Relaxed point defects in MgTiZr2C2N2 (R-3m)

Each is one defect in a periodic cell, named by the atoms that it adds and removes. Nearby atoms may have rearranged, and its site needn't be the most stable one. Unless it was free, the lattice is the bulk crystal's, which may come from another functional.

Cu in place of one Mg atom (C18CuMg8N18Ti9Zr18, net moment 0.5 μB), relaxed in r2SCAN:
72
Lattice="1.6033 0.9257 10.3796 -11.2232 -0.9257 -10.3796 -17.6365 -10.1824 -20.7593" pbc="T T T"
C -24.047 -10.184 -24.717
N -22.442 -9.255 -22.096
Mg -24.049 -10.179 -20.758
N -20.837 -8.33 -19.431
N -17.633 -8.291 -19.41
Zr -22.443 -9.256 -18.199
Zr -19.228 -9.26 -18.23
Zr -16.038 -9.26 -18.225
Zr -17.632 -6.475 -18.198
C -19.238 -7.406 -16.797
C -16.028 -7.406 -16.794
Ti -20.834 -8.338 -15.578
Ti -17.632 -8.332 -15.568
Ti -14.433 -8.333 -15.57
Ti -16.026 -5.562 -15.559
C -19.236 -9.258 -14.342
C -16.032 -9.256 -14.324
C -17.631 -6.478 -14.34
C -14.43 -6.477 -14.337
Zr -19.239 -7.403 -12.938
Zr -16.03 -7.414 -12.907
Zr -12.822 -7.403 -12.945
Zr -14.426 -4.627 -12.937
N -17.667 -8.309 -11.729
N -14.392 -8.309 -11.728
N -16.03 -5.555 -11.706
N -12.823 -5.551 -11.716
Cu -16.017 -9.248 -10.376
Mg -17.631 -6.481 -10.379
Mg -14.427 -6.481 -10.379
Mg -11.221 -6.479 -10.382
Mg -12.821 -3.695 -10.378
N -12.826 -7.405 -9.052
N -11.219 -4.623 -9.051
N -14.427 -4.628 -9.04
N -8.014 -4.627 -9.041
N -9.583 -1.869 -9.03
Zr -12.824 -5.552 -7.82
Zr -9.616 -5.552 -7.821
Zr -11.22 -2.765 -7.85
Zr -8.011 -2.776 -7.818
C -11.221 -6.479 -6.423
C -12.821 -3.703 -6.42
C -9.619 -3.701 -6.417
C -6.412 -3.702 -6.409
C -8.015 -0.921 -6.415
Ti -11.224 -4.617 -5.198
Ti -8.014 -4.627 -5.189
Ti -9.618 -1.847 -5.189
Ti -6.416 -1.841 -5.179
C -9.616 -5.552 -3.968
C -11.223 -2.773 -3.963
C -8.012 -2.773 -3.96
C -4.806 -2.775 -3.954
Zr -9.618 -3.704 -2.559
Zr -6.41 -3.701 -2.557
Zr -4.806 -0.923 -2.557
Zr -8.022 -0.919 -2.527
N -8.013 -4.626 -1.336
N -9.616 -1.889 -1.349
N -6.413 -1.848 -1.326
N -3.2 -1.848 -1.325
Mg -8.015 -2.771 0.001
Mg -4.806 -2.775 0.005
Mg -3.197 0.001 0.002
N -4.808 -0.923 1.339
N -1.636 -0.944 1.352
Zr -3.206 -1.851 2.568
C 0.004 0.003 3.947
C -3.204 0.005 3.96
Ti -1.594 -0.92 5.193
Zr 0.012 0.007 7.849

Cu in place of one Zr atom (C18CuMg9N18Ti9Zr17), relaxed in r2SCAN:
72
Lattice="1.6033 0.9257 10.3796 -11.2232 -0.9257 -10.3796 -17.6365 -10.1824 -20.7593" pbc="T T T"
C -24.046 -10.178 -24.726
N -22.436 -9.258 -22.091
Mg -19.235 -7.392 -20.741
N -20.842 -8.321 -19.402
N -17.631 -8.321 -19.402
Zr -22.438 -9.26 -18.203
Zr -19.236 -9.251 -18.206
Zr -16.033 -9.257 -18.213
Zr -17.631 -6.478 -18.181
C -19.24 -7.398 -16.793
C -16.024 -7.398 -16.795
Ti -17.632 -8.335 -15.559
Ti -14.436 -8.335 -15.553
Ti -20.829 -8.336 -15.545
Ti -16.022 -5.557 -15.545
C -19.254 -9.245 -14.393
C -16.016 -9.247 -14.393
C -17.632 -6.492 -14.333
C -14.424 -6.478 -14.346
Zr -19.193 -7.443 -12.883
Zr -16.072 -7.443 -12.885
Zr -12.823 -7.404 -12.938
Zr -14.413 -4.569 -12.886
N -14.433 -8.333 -11.713
N -16.029 -5.552 -11.726
N -12.823 -5.545 -11.711
N -17.633 -8.216 -11.639
Mg -14.43 -6.472 -10.372
Mg -11.217 -6.476 -10.37
Mg -9.606 -3.705 -10.362
Mg -12.826 -3.623 -10.435
N -12.824 -7.404 -9.048
N -14.433 -4.632 -9.027
N -11.214 -4.632 -9.022
N -8.012 -4.626 -9.041
N -9.609 -1.852 -9.023
Zr -9.615 -5.551 -7.806
Zr -12.825 -5.545 -7.823
Zr -11.217 -2.777 -7.826
Zr -8.012 -2.773 -7.802
C -11.223 -6.48 -6.409
C -12.828 -3.706 -6.421
C -9.614 -3.706 -6.413
C -6.409 -3.701 -6.405
C -8.006 -0.922 -6.415
Ti -11.221 -4.613 -5.165
Ti -8.019 -4.63 -5.163
Ti -9.621 -1.845 -5.179
Ti -6.41 -1.84 -5.165
C -9.62 -5.554 -3.966
C -11.22 -2.795 -4.014
C -8.025 -2.767 -3.953
C -4.794 -2.768 -3.954
Zr -6.409 -3.7 -2.537
Zr -9.629 -3.644 -2.503
Zr -8.069 -0.941 -2.505
Zr -4.751 -0.941 -2.506
N -8.013 -4.626 -1.345
N -9.519 -1.906 -1.26
N -3.298 -1.904 -1.262
N -6.409 -1.849 -1.346
Mg -3.137 -0.039 -0.056
Mg -0.066 -0.038 -0.06
Mg -4.812 -2.779 0.021
Mg -6.407 -0.004 0.007
N -1.6 -0.924 1.33
N -4.815 -0.927 1.353
Zr -3.205 -1.851 2.567
C -3.21 0 3.959
C 0.002 0.001 3.957
Ti -1.597 -0.922 5.195
Cu 0 0 7.252

Cu in place of one Ti atom (C18CuMg9N18Ti8Zr18), relaxed in r2SCAN:
72
Lattice="1.6033 0.9257 10.3796 -11.2232 -0.9257 -10.3796 -17.6365 -10.1824 -20.7593" pbc="T T T"
C -24.05 -10.182 -24.719
N -22.447 -9.26 -22.092
Mg -19.23 -7.415 -20.751
N -20.84 -8.332 -19.426
N -17.64 -8.333 -19.422
Zr -22.442 -9.259 -18.198
Zr -19.239 -9.259 -18.17
Zr -16.036 -9.258 -18.199
Zr -17.638 -6.478 -18.2
C -19.24 -7.405 -16.8
C -16.031 -7.406 -16.804
Ti -20.85 -8.319 -15.569
Ti -17.629 -8.319 -15.569
Ti -14.43 -8.331 -15.568
Ti -16.04 -5.566 -15.57
C -19.239 -9.215 -14.351
C -16.033 -9.257 -14.339
C -17.638 -6.479 -14.335
C -14.43 -6.48 -14.339
Zr -14.43 -4.626 -12.969
Zr -19.24 -7.41 -12.941
Zr -16.032 -7.407 -12.939
Zr -12.829 -7.407 -12.937
N -17.637 -8.336 -11.713
N -14.428 -8.33 -11.704
N -16.029 -5.552 -11.717
N -12.83 -5.553 -11.712
Mg -14.439 -6.47 -10.388
Mg -11.223 -6.48 -10.38
Mg -12.827 -3.702 -10.38
Mg -9.624 -3.69 -10.371
N -8.018 -4.629 -9.056
N -12.826 -7.405 -9.021
N -14.429 -4.623 -9.047
N -11.222 -4.625 -9.047
N -9.624 -1.854 -9.042
Zr -9.618 -5.553 -7.822
Zr -12.826 -5.549 -7.818
Zr -11.225 -2.775 -7.79
Zr -8.016 -2.779 -7.821
C -11.225 -6.481 -6.425
C -12.827 -3.745 -6.409
C -9.62 -3.703 -6.42
C -6.413 -3.703 -6.42
C -8.016 -0.924 -6.425
Ti -11.216 -4.641 -5.19
Ti -8.016 -4.628 -5.191
Ti -9.606 -1.851 -5.19
Ti -6.427 -1.852 -5.19
C -9.618 -5.553 -3.955
C -11.187 -2.798 -3.971
C -8.017 -2.779 -3.955
C -4.846 -2.798 -3.972
Zr -9.624 -3.7 -2.561
Zr -6.411 -3.701 -2.56
Zr -8.017 -0.924 -2.559
Zr -4.808 -0.927 -2.589
N -8.017 -4.629 -1.359
N -3.206 -1.851 -1.363
N -9.625 -1.849 -1.333
N -6.409 -1.849 -1.338
Mg -4.806 -2.775 -0.005
Mg -6.41 -0.013 -0.008
Mg -3.206 -0.001 0
Mg -0.004 -0.002 0.005
N -4.805 -0.928 1.333
N -1.604 -0.926 1.363
Zr -3.204 -1.85 2.585
C -3.243 0.021 3.971
C 0.036 0.021 3.972
Cu -1.603 -0.926 5.19
Zr -0.002 -0.001 7.795

Cu in place of one C atom (C17CuMg9N18Ti9Zr18), relaxed in r2SCAN:
72
Lattice="1.6033 0.9257 10.3796 -11.2232 -0.9257 -10.3796 -17.6365 -10.1824 -20.7593" pbc="T T T"
C -24.046 -10.176 -24.708
N -22.436 -9.259 -22.082
N -17.633 -8.354 -19.428
N -20.824 -8.337 -19.426
Zr -19.304 -9.218 -18.304
Zr -15.967 -9.218 -18.312
Zr -22.442 -9.26 -18.166
Zr -17.634 -6.465 -18.201
C -19.223 -7.388 -16.806
C -16.042 -7.388 -16.807
Ti -20.83 -8.334 -15.565
Ti -14.438 -8.336 -15.568
Ti -16.029 -5.553 -15.577
Ti -17.633 -8.046 -15.493
C -19.236 -9.253 -14.378
C -16.031 -9.256 -14.383
C -14.422 -6.48 -14.328
C -17.635 -6.445 -14.318
Zr -12.822 -7.403 -12.983
Zr -19.249 -7.403 -12.922
Zr -16.014 -7.403 -12.92
Zr -14.419 -4.637 -12.935
N -17.634 -8.328 -11.715
N -14.436 -8.335 -11.714
N -16.03 -5.555 -11.704
N -12.823 -5.544 -11.703
Mg -17.63 -6.465 -10.392
Mg -14.422 -6.451 -10.4
Mg -11.228 -6.483 -10.391
Mg -12.849 -3.688 -10.421
N -12.838 -7.412 -9.056
N -14.421 -4.629 -9.064
N -8.018 -4.629 -9.061
N -11.218 -4.609 -9.046
N -9.638 -1.837 -9.048
Zr -11.222 -2.852 -7.924
Zr -9.615 -5.551 -7.784
Zr -12.828 -5.549 -7.787
Zr -8.002 -2.783 -7.821
C -11.22 -6.478 -6.436
C -12.843 -3.696 -6.428
C -9.597 -3.697 -6.426
C -6.41 -3.701 -6.439
C -8.006 -0.943 -6.427
Ti -11.219 -4.616 -5.185
Ti -8.013 -4.626 -5.194
Ti -6.41 -1.849 -5.197
Ti -9.371 -1.991 -5.114
C -11.218 -2.776 -3.999
C -9.619 -5.554 -3.947
C -7.986 -2.794 -3.938
C -4.836 -2.792 -3.938
Zr -4.812 -0.912 -2.555
Zr -9.622 -3.712 -2.542
Zr -6.405 -3.698 -2.513
Zr -8.005 -0.911 -2.541
N -8.016 -4.628 -1.313
N -9.616 -1.851 -1.335
N -3.204 -1.85 -1.337
N -6.412 -1.848 -1.324
Mg -8 -2.779 -0.012
Mg -4.792 -2.767 0.007
Mg -6.384 -0.007 -0.02
Mg -3.205 -0.027 -0.041
N -4.806 -0.918 1.316
N -1.579 -0.912 1.329
Zr -3.216 -1.857 2.558
C -3.209 -0.018 3.952
Cu 0.007 0.004 4.383
Ti -1.844 -1.065 5.26
Zr 0.004 0.002 7.714
Mg 1.586 0.915 10.343

Cu in place of one N atom (C18CuMg9N17Ti9Zr18), relaxed in r2SCAN:
72
Lattice="1.6033 0.9257 10.3796 -11.2232 -0.9257 -10.3796 -17.6365 -10.1824 -20.7593" pbc="T T T"
C -24.042 -10.194 -24.706
N -22.485 -9.23 -22.098
Mg -21.181 -9.983 -20.765
Mg -24.044 -10.177 -20.749
Mg -19.237 -7.414 -20.749
N -20.855 -8.319 -19.412
N -17.614 -8.32 -19.411
Zr -17.634 -6.48 -18.186
Zr -22.452 -9.251 -18.141
Zr -16.022 -9.25 -18.14
Zr -19.237 -9.193 -18.147
C -19.237 -7.421 -16.808
C -16.028 -7.403 -16.773
Ti -20.838 -8.327 -15.554
Ti -14.429 -8.331 -15.553
Ti -16.036 -5.557 -15.551
Ti -17.628 -8.331 -15.54
C -19.234 -9.253 -14.316
C -16.04 -9.261 -14.317
C -17.635 -6.481 -14.329
C -14.436 -6.467 -14.326
Zr -19.236 -7.395 -12.956
Zr -12.822 -7.403 -12.969
Zr -14.432 -4.629 -12.961
Zr -16.028 -7.393 -12.948
N -14.388 -8.307 -11.723
N -16.028 -5.558 -11.702
N -12.822 -5.601 -11.718
N -17.632 -8.352 -11.63
Mg -15.69 -9.059 -10.382
Mg -14.422 -6.478 -10.369
Mg -11.224 -6.48 -10.371
Mg -12.823 -4.095 -10.385
Mg -9.626 -3.696 -10.37
N -12.823 -7.403 -9.025
N -14.426 -4.645 -9.033
N -11.219 -4.645 -9.033
N -8.012 -4.626 -9.035
N -9.599 -1.838 -9.031
Zr -12.824 -5.562 -7.761
Zr -9.618 -5.553 -7.808
Zr -11.166 -2.807 -7.767
Zr -8.016 -2.774 -7.807
C -11.221 -6.478 -6.394
C -12.822 -3.687 -6.43
C -9.632 -3.693 -6.428
C -6.396 -3.693 -6.421
C -8.012 -0.923 -6.393
Ti -11.217 -4.626 -5.175
Ti -8.01 -4.625 -5.177
Ti -6.418 -1.852 -5.171
Ti -9.615 -1.844 -5.16
C -9.603 -5.545 -3.958
C -11.217 -2.774 -3.936
C -8.017 -2.776 -3.949
C -4.804 -2.774 -3.936
Zr -9.609 -3.705 -2.576
Zr -8.003 -0.927 -2.568
Zr -4.811 -0.928 -2.581
Zr -6.407 -3.699 -2.541
N -8.018 -4.629 -1.324
N -6.414 -1.845 -1.322
N -9.635 -1.837 -1.25
N -3.181 -1.837 -1.249
Mg -4.796 -2.769 0.01
Cu -1.602 -0.925 0.362
N -4.823 -0.914 1.346
Zr -3.258 -1.881 2.613
C -3.191 -0.004 3.95
C -0.007 -0.004 3.954
Ti -1.597 -0.922 5.184
Zr 0.003 0.002 7.857
